Relaxed structures: Fm-3m Ca(110) on Pbcm CaNb2O4(010)

4 cells of Ca(110) on 3 of CaNb2O4(010), with [001] along [001]; the film is strained by +5.0% and −3.6% in the plane and −1.9% along its normal. The learned potential PET-MAD placed the film on the substrate, for up to three pairs of terminations. DFT then relaxed up to 6 Å on each side of the interface, with the rest of the substrate held and the rest of the film rigid, and the same atoms of each slab alone.

The interface (48 Ca, 48 Nb and 96 O atoms), relaxed in r2SCAN+rVV10:
192
Lattice="0 5.8308 0 -15.1455 0 0 0 0 48" pbc="T T F"
Ca -14.259 4.374 6.824
Ca -9.211 4.374 6.824
Ca -4.162 4.374 6.824
O -15.099 0.006 8.184
O -10.051 0.006 8.184
O -5.002 0.006 8.184
O -15.097 2.904 8.183
O -10.049 2.904 8.183
O -5 2.904 8.183
O -12.564 4.37 8.168
O -7.516 4.37 8.168
O -2.467 4.37 8.168
O -12.595 1.453 8.253
O -7.547 1.453 8.253
O -2.498 1.453 8.253
Nb -13.407 0.007 9.504
Nb -8.359 0.007 9.504
Nb -3.31 0.007 9.504
Nb -10.918 1.455 9.473
Nb -5.87 1.455 9.473
Nb -0.821 1.455 9.473
Nb -13.406 2.902 9.503
Nb -8.358 2.902 9.503
Nb -3.309 2.902 9.503
Nb -10.905 4.37 9.464
Nb -5.856 4.37 9.464
Nb -0.808 4.37 9.464
O -12.555 1.455 10.795
O -7.506 1.455 10.795
O -2.458 1.455 10.795
O -15.121 2.923 10.814
O -10.072 2.923 10.814
O -5.024 2.923 10.814
O -12.573 4.371 10.773
O -7.525 4.371 10.773
O -2.476 4.371 10.773
O -15.123 5.822 10.815
O -10.074 5.822 10.815
O -5.026 5.822 10.815
Ca -14.179 1.458 12.402
Ca -9.131 1.458 12.402
Ca -4.082 1.458 12.402
Ca -11.063 4.373 12.487
Ca -6.015 4.373 12.487
Ca -0.966 4.373 12.487
O -10.136 0.027 14.081
O -5.087 0.027 14.081
O -0.039 0.027 14.081
O -12.689 1.458 14.148
O -7.64 1.458 14.148
O -2.592 1.458 14.148
O -10.136 2.888 14.081
O -5.087 2.888 14.081
O -0.039 2.888 14.081
O -12.658 4.373 14.106
O -7.61 4.373 14.106
O -2.561 4.373 14.106
Nb -11.835 0 15.415
Nb -6.786 0 15.415
Nb -1.738 0 15.415
Nb -11.835 2.915 15.415
Nb -6.786 2.915 15.415
Nb -1.738 2.915 15.415
Nb -14.342 4.373 15.37
Nb -9.293 4.373 15.37
Nb -4.245 4.373 15.37
Nb -14.342 1.458 15.459
Nb -9.293 1.458 15.459
Nb -4.245 1.458 15.459
O -12.658 1.458 16.723
O -7.61 1.458 16.723
O -2.561 1.458 16.723
O -10.136 2.942 16.748
O -5.087 2.942 16.748
O -0.039 2.942 16.748
O -12.689 4.373 16.681
O -7.64 4.373 16.681
O -2.592 4.373 16.681
O -10.136 5.804 16.748
O -5.087 5.804 16.748
O -0.039 5.804 16.748
Ca -11.063 1.458 18.341
Ca -6.015 1.458 18.341
Ca -0.966 1.458 18.341
Ca -14.179 4.373 18.427
Ca -9.131 4.373 18.427
Ca -4.082 4.373 18.427
O -15.107 0.027 20.021
O -10.058 0.027 20.021
O -5.01 0.027 20.021
O -15.107 2.888 20.021
O -10.058 2.888 20.021
O -5.01 2.888 20.021
O -12.584 4.373 20.046
O -7.536 4.373 20.046
O -2.487 4.373 20.046
O -12.554 1.458 20.088
O -7.505 1.458 20.088
O -2.457 1.458 20.088
Nb -10.901 4.373 21.31
Nb -5.852 4.373 21.31
Nb -0.804 4.373 21.31
Nb -13.408 0 21.354
Nb -8.359 0 21.354
Nb -3.311 0 21.354
Nb -10.901 1.458 21.399
Nb -5.852 1.458 21.399
Nb -0.804 1.458 21.399
Nb -13.408 2.915 21.354
Nb -8.359 2.915 21.354
Nb -3.311 2.915 21.354
O -12.554 4.373 22.62
O -7.505 4.373 22.62
O -2.457 4.373 22.62
O -12.584 1.458 22.663
O -7.536 1.458 22.663
O -2.487 1.458 22.663
O -15.107 2.942 22.688
O -10.058 2.942 22.688
O -5.01 2.942 22.688
O -15.107 5.804 22.688
O -10.058 5.804 22.688
O -5.01 5.804 22.688
Ca -14.179 1.458 24.281
Ca -9.131 1.458 24.281
Ca -4.082 1.458 24.281
Ca -11.063 4.373 24.367
Ca -6.015 4.373 24.367
Ca -0.966 4.373 24.367
O -10.138 0.026 25.957
O -5.086 0.023 25.979
O -0.038 0.023 25.97
O -12.693 1.458 26.023
O -7.64 1.458 26.028
O -2.594 1.458 26.035
O -10.138 2.89 25.957
O -5.086 2.894 25.979
O -0.038 2.894 25.97
O -12.663 4.374 25.989
O -7.605 4.374 25.991
O -2.56 4.374 25.999
Nb -9.296 4.374 27.244
Nb -11.838 0 27.286
Nb -1.735 0 27.298
Nb -14.341 1.458 27.339
Nb -9.296 1.458 27.332
Nb -11.838 2.917 27.286
Nb -6.787 2.918 27.301
Nb -1.735 2.917 27.298
Nb -14.342 4.374 27.268
Nb -4.247 4.374 27.276
Nb -6.787 5.829 27.301
Nb -4.245 1.458 27.352
O -12.657 1.458 28.585
O -7.622 1.458 28.586
O -2.554 1.458 28.603
O -10.148 2.941 28.629
O -5.082 2.943 28.646
O -0.027 2.948 28.645
O -12.69 4.374 28.576
O -7.668 4.374 28.568
O -2.579 4.374 28.574
O -10.148 5.806 28.629
O -5.082 5.805 28.646
O -0.027 5.8 28.646
Ca -0.959 1.459 30.144
Ca -11.127 1.458 30.17
Ca -6.098 1.46 30.19
Ca -9.198 4.374 30.277
Ca -14.038 4.375 30.408
Ca -3.847 4.376 30.404
Ca -6.702 4.378 32.694
Ca -12.952 1.464 33.411
Ca -8.928 1.463 33.468
Ca -1.485 1.465 33.63
Ca -5.069 1.463 33.759
Ca -10.948 4.379 35.108
Ca -14.78 4.38 35.392
Ca -3.481 4.38 35.416
Ca -7.286 4.38 35.901
Ca -13.028 1.464 37.369
Ca -9.242 1.464 37.369
Ca -5.455 1.464 37.369
Ca -1.669 1.464 37.369
Ca -14.927 4.372 39.279
Ca -11.141 4.372 39.279
Ca -7.355 4.372 39.279
Ca -3.568 4.372 39.279
Ca -13.038 1.458 41.109
Ca -9.252 1.458 41.109
Ca -5.466 1.458 41.109
Ca -1.679 1.458 41.109

The strained slab of Fm-3m Ca(110) alone (24 Ca atoms), relaxed in r2SCAN+rVV10:
24
Lattice="0 5.8308 0 -15.1455 0 0 0 0 22.4" pbc="T T F"
Ca -14.989 4.381 6.513
Ca -11.205 4.38 6.513
Ca -7.418 4.38 6.52
Ca -3.63 4.382 6.506
Ca -13.096 1.465 8.328
Ca -9.309 1.465 8.327
Ca -5.522 1.466 8.323
Ca -1.737 1.465 8.321
Ca -14.989 4.386 10.226
Ca -11.199 4.386 10.226
Ca -7.411 4.387 10.229
Ca -3.629 4.387 10.222
Ca -13.091 1.473 12.155
Ca -9.305 1.473 12.155
Ca -5.518 1.473 12.155
Ca -1.732 1.473 12.155
Ca -14.99 4.382 14.065
Ca -11.204 4.382 14.065
Ca -7.418 4.382 14.065
Ca -3.631 4.382 14.065
Ca -13.101 1.468 15.894
Ca -9.315 1.468 15.894
Ca -5.529 1.468 15.894
Ca -1.742 1.468 15.894

The interface (48 Ca, 48 Nb and 96 O atoms), relaxed in r2SCAN+rVV10:
192
Lattice="0 5.8308 0 -15.1455 0 0 0 0 48" pbc="T T F"
Ca -10.91 1.464 6.734
Ca -5.861 1.464 6.734
Ca -0.813 1.464 6.734
O -15.13 0.055 8.246
O -10.082 0.055 8.246
O -5.033 0.055 8.246
O -12.549 1.456 8.24
O -7.5 1.456 8.24
O -2.452 1.456 8.24
O -15.128 2.857 8.25
O -10.079 2.857 8.25
O -5.031 2.857 8.25
O -12.57 4.369 8.238
O -7.522 4.369 8.238
O -2.473 4.369 8.238
Nb -13.415 2.927 9.498
Nb -8.366 2.927 9.498
Nb -3.318 2.927 9.498
Nb -10.906 4.371 9.463
Nb -5.858 4.371 9.463
Nb -0.809 4.371 9.463
Nb -13.414 5.815 9.497
Nb -8.366 5.815 9.497
Nb -3.317 5.815 9.497
Nb -10.914 1.456 9.621
Nb -5.865 1.456 9.621
Nb -0.817 1.456 9.621
O -12.613 1.456 10.824
O -7.565 1.456 10.824
O -2.516 1.456 10.824
O -12.562 4.372 10.771
O -7.514 4.372 10.771
O -2.465 4.372 10.771
O -15.102 2.955 10.864
O -10.054 2.955 10.864
O -5.005 2.955 10.864
O -15.101 5.791 10.864
O -10.053 5.791 10.864
O -5.004 5.791 10.864
Ca -14.179 1.458 12.441
Ca -9.131 1.458 12.441
Ca -4.082 1.458 12.441
Ca -11.063 4.373 12.527
Ca -6.015 4.373 12.527
Ca -0.966 4.373 12.527
O -10.136 0.027 14.12
O -5.087 0.027 14.12
O -0.039 0.027 14.12
O -10.136 2.888 14.12
O -5.087 2.888 14.12
O -0.039 2.888 14.12
O -12.658 4.373 14.145
O -7.61 4.373 14.145
O -2.561 4.373 14.145
O -12.689 1.458 14.187
O -7.64 1.458 14.187
O -2.592 1.458 14.187
Nb -14.342 4.373 15.409
Nb -9.293 4.373 15.409
Nb -4.245 4.373 15.409
Nb -11.835 0 15.454
Nb -6.786 0 15.454
Nb -1.738 0 15.454
Nb -14.342 1.458 15.498
Nb -9.293 1.458 15.498
Nb -4.245 1.458 15.498
Nb -11.835 2.915 15.454
Nb -6.786 2.915 15.454
Nb -1.738 2.915 15.454
O -12.689 4.373 16.72
O -7.64 4.373 16.72
O -2.592 4.373 16.72
O -12.658 1.458 16.762
O -7.61 1.458 16.762
O -2.561 1.458 16.762
O -10.136 2.942 16.787
O -5.087 2.942 16.787
O -0.039 2.942 16.787
O -10.136 5.804 16.787
O -5.087 5.804 16.787
O -0.039 5.804 16.787
Ca -11.063 1.458 18.381
Ca -6.015 1.458 18.381
Ca -0.966 1.458 18.381
Ca -14.179 4.373 18.466
Ca -9.131 4.373 18.466
Ca -4.082 4.373 18.466
O -15.107 0.027 20.06
O -10.058 0.027 20.06
O -5.01 0.027 20.06
O -12.554 1.458 20.127
O -7.505 1.458 20.127
O -2.457 1.458 20.127
O -15.107 2.888 20.06
O -10.058 2.888 20.06
O -5.01 2.888 20.06
O -12.584 4.373 20.085
O -7.536 4.373 20.085
O -2.487 4.373 20.085
Nb -10.901 4.373 21.349
Nb -5.852 4.373 21.349
Nb -0.804 4.373 21.349
Nb -13.408 0 21.393
Nb -8.359 0 21.393
Nb -3.311 0 21.393
Nb -10.901 1.458 21.438
Nb -5.852 1.458 21.438
Nb -0.804 1.458 21.438
Nb -13.408 2.915 21.393
Nb -8.359 2.915 21.393
Nb -3.311 2.915 21.393
O -12.584 1.458 22.702
O -7.536 1.458 22.702
O -2.487 1.458 22.702
O -15.107 2.942 22.727
O -10.058 2.942 22.727
O -5.01 2.942 22.727
O -12.554 4.373 22.66
O -7.505 4.373 22.66
O -2.457 4.373 22.66
O -15.107 5.804 22.727
O -10.058 5.804 22.727
O -5.01 5.804 22.727
Ca -14.179 1.458 24.32
Ca -9.131 1.458 24.32
Ca -4.082 1.458 24.32
Ca -11.063 4.373 24.406
Ca -6.015 4.373 24.406
Ca -0.966 4.373 24.406
O -10.131 0.029 25.995
O -5.086 0.029 26.008
O -0.042 0.029 26.016
O -10.131 2.889 25.995
O -5.085 2.888 26.008
O -0.042 2.888 26.016
O -12.658 4.374 26.024
O -7.599 4.375 26.024
O -2.554 4.374 26.036
O -12.695 1.459 26.072
O -7.633 1.459 26.068
O -2.596 1.459 26.083
Nb -11.83 0.002 27.326
Nb -6.78 0.004 27.335
Nb -1.735 0.002 27.346
Nb -11.83 2.916 27.326
Nb -6.78 2.915 27.335
Nb -1.736 2.916 27.347
Nb -14.345 4.374 27.298
Nb -9.288 4.375 27.277
Nb -4.246 4.374 27.291
Nb -14.343 1.459 27.397
Nb -9.286 1.459 27.371
Nb -4.248 1.459 27.391
O -12.631 1.459 28.643
O -12.677 4.374 28.582
O -7.641 4.375 28.588
O -2.601 4.374 28.607
O -7.603 1.459 28.651
O -2.564 1.459 28.658
O -10.121 2.947 28.668
O -5.098 2.934 28.689
O -0.045 2.935 28.69
O -10.121 5.802 28.668
O -5.098 5.815 28.689
O -0.045 5.813 28.69
Ca -11.027 1.461 30.213
Ca -1.117 1.458 30.341
Ca -14.066 4.37 30.319
Ca -9.051 4.377 30.301
Ca -4.092 4.378 30.276
Ca -6.141 1.462 30.354
Ca -13.401 1.444 32.763
Ca -7.037 4.354 33.491
Ca -11.107 4.357 33.587
Ca -3.322 4.34 33.731
Ca -14.911 4.357 33.933
Ca -9.028 1.439 35.28
Ca -5.2 1.433 35.503
Ca -1.364 1.436 35.566
Ca -12.704 1.437 35.994
Ca -14.533 4.351 37.495
Ca -10.747 4.351 37.495
Ca -6.961 4.351 37.495
Ca -3.174 4.351 37.495
Ca -12.647 1.429 39.405
Ca -8.86 1.429 39.405
Ca -5.074 1.429 39.405
Ca -1.288 1.429 39.405
Ca -14.544 4.345 41.234
Ca -10.758 4.345 41.234
Ca -6.971 4.345 41.234
Ca -3.185 4.345 41.234

The slab of Pbcm CaNb2O4(010) alone (24 Ca, 48 Nb and 96 O atoms), relaxed in r2SCAN+rVV10:
168
Lattice="0 5.8308 0 -15.1455 0 0 0 0 38.4" pbc="T T F"
Ca -10.91 1.464 7.479
Ca -5.861 1.464 7.479
Ca -0.813 1.464 7.479
O -15.13 0.055 8.992
O -10.082 0.055 8.992
O -5.033 0.055 8.992
O -12.549 1.456 8.986
O -7.5 1.456 8.986
O -2.452 1.456 8.986
O -15.128 2.857 8.995
O -10.079 2.857 8.995
O -5.031 2.857 8.995
O -12.57 4.369 8.984
O -7.522 4.369 8.984
O -2.473 4.369 8.984
Nb -13.415 2.927 10.244
Nb -8.366 2.927 10.244
Nb -3.318 2.927 10.244
Nb -10.906 4.371 10.209
Nb -5.858 4.371 10.209
Nb -0.809 4.371 10.209
Nb -13.414 5.815 10.242
Nb -8.366 5.815 10.242
Nb -3.317 5.815 10.242
Nb -10.914 1.456 10.367
Nb -5.865 1.456 10.367
Nb -0.817 1.456 10.367
O -12.562 4.372 11.516
O -7.514 4.372 11.516
O -2.465 4.372 11.516
O -12.613 1.456 11.569
O -7.565 1.456 11.569
O -2.516 1.456 11.569
O -15.102 2.955 11.61
O -10.054 2.955 11.61
O -5.005 2.955 11.61
O -15.101 5.791 11.609
O -10.053 5.791 11.609
O -5.004 5.791 11.609
Ca -14.179 1.458 13.186
Ca -9.131 1.458 13.186
Ca -4.082 1.458 13.186
Ca -11.063 4.373 13.272
Ca -6.015 4.373 13.272
Ca -0.966 4.373 13.272
O -10.136 0.027 14.866
O -5.087 0.027 14.866
O -0.039 0.027 14.866
O -12.689 1.458 14.933
O -7.64 1.458 14.933
O -2.592 1.458 14.933
O -10.136 2.888 14.866
O -5.087 2.888 14.866
O -0.039 2.888 14.866
O -12.658 4.373 14.89
O -7.61 4.373 14.89
O -2.561 4.373 14.89
Nb -11.835 0 16.199
Nb -6.786 0 16.199
Nb -1.738 0 16.199
Nb -14.342 1.458 16.244
Nb -9.293 1.458 16.244
Nb -4.245 1.458 16.244
Nb -11.835 2.915 16.199
Nb -6.786 2.915 16.199
Nb -1.738 2.915 16.199
Nb -14.342 4.373 16.155
Nb -9.293 4.373 16.155
Nb -4.245 4.373 16.155
O -12.658 1.458 17.508
O -7.61 1.458 17.508
O -2.561 1.458 17.508
O -10.136 2.942 17.533
O -5.087 2.942 17.533
O -0.039 2.942 17.533
O -12.689 4.373 17.465
O -7.64 4.373 17.465
O -2.592 4.373 17.465
O -10.136 5.804 17.533
O -5.087 5.804 17.533
O -0.039 5.804 17.533
Ca -11.063 1.458 19.126
Ca -6.015 1.458 19.126
Ca -0.966 1.458 19.126
Ca -14.179 4.373 19.212
Ca -9.131 4.373 19.212
Ca -4.082 4.373 19.212
O -15.107 0.027 20.806
O -10.058 0.027 20.806
O -5.01 0.027 20.806
O -15.107 2.888 20.806
O -10.058 2.888 20.806
O -5.01 2.888 20.806
O -12.584 4.373 20.83
O -7.536 4.373 20.83
O -2.487 4.373 20.83
O -12.554 1.458 20.873
O -7.505 1.458 20.873
O -2.457 1.458 20.873
Nb -13.408 0 22.139
Nb -8.359 0 22.139
Nb -3.311 0 22.139
Nb -13.408 2.915 22.139
Nb -8.359 2.915 22.139
Nb -3.311 2.915 22.139
Nb -10.901 4.373 22.095
Nb -5.852 4.373 22.095
Nb -0.804 4.373 22.095
Nb -10.901 1.458 22.183
Nb -5.852 1.458 22.183
Nb -0.804 1.458 22.183
O -12.584 1.458 23.448
O -7.536 1.458 23.448
O -2.487 1.458 23.448
O -12.554 4.373 23.405
O -7.505 4.373 23.405
O -2.457 4.373 23.405
O -15.107 2.942 23.473
O -10.058 2.942 23.473
O -5.01 2.942 23.473
O -15.107 5.804 23.473
O -10.058 5.804 23.473
O -5.01 5.804 23.473
Ca -14.179 1.458 25.066
Ca -9.131 1.458 25.066
Ca -4.082 1.458 25.066
Ca -11.063 4.373 25.152
Ca -6.015 4.373 25.152
Ca -0.966 4.373 25.152
O -10.145 0.038 26.724
O -5.095 0.04 26.719
O -0.039 0.016 26.731
O -10.13 2.879 26.711
O -5.096 2.874 26.719
O -0.034 2.893 26.742
O -12.684 1.444 26.813
O -7.643 1.457 26.81
O -2.591 1.457 26.811
O -12.645 4.38 26.784
O -7.581 4.374 26.763
O -2.527 4.369 26.77
Nb -14.339 4.384 28.045
Nb -9.279 4.375 27.968
Nb -4.235 4.371 27.96
Nb -11.825 0.002 28.101
Nb -6.783 0.013 28.085
Nb -1.731 0.013 28.092
Nb -14.357 1.438 28.095
Nb -9.285 1.456 28.12
Nb -4.242 1.457 28.117
Nb -11.812 2.908 28.057
Nb -6.784 2.901 28.086
Nb -1.737 2.896 28.094
O -7.614 1.457 29.337
O -2.574 1.456 29.339
O -10.118 2.98 29.343
O -5.067 2.979 29.344
O -7.66 4.373 29.347
O -2.624 4.37 29.338
O -10.11 5.77 29.346
O -5.067 5.766 29.343
O -0.035 5.808 29.3
O -12.661 1.478 29.39
O -0.026 2.927 29.365
O -12.659 4.348 29.372
Ca -13.532 2.917 30.769
Ca -9.285 4.389 30.848
Ca -4.237 4.376 30.817
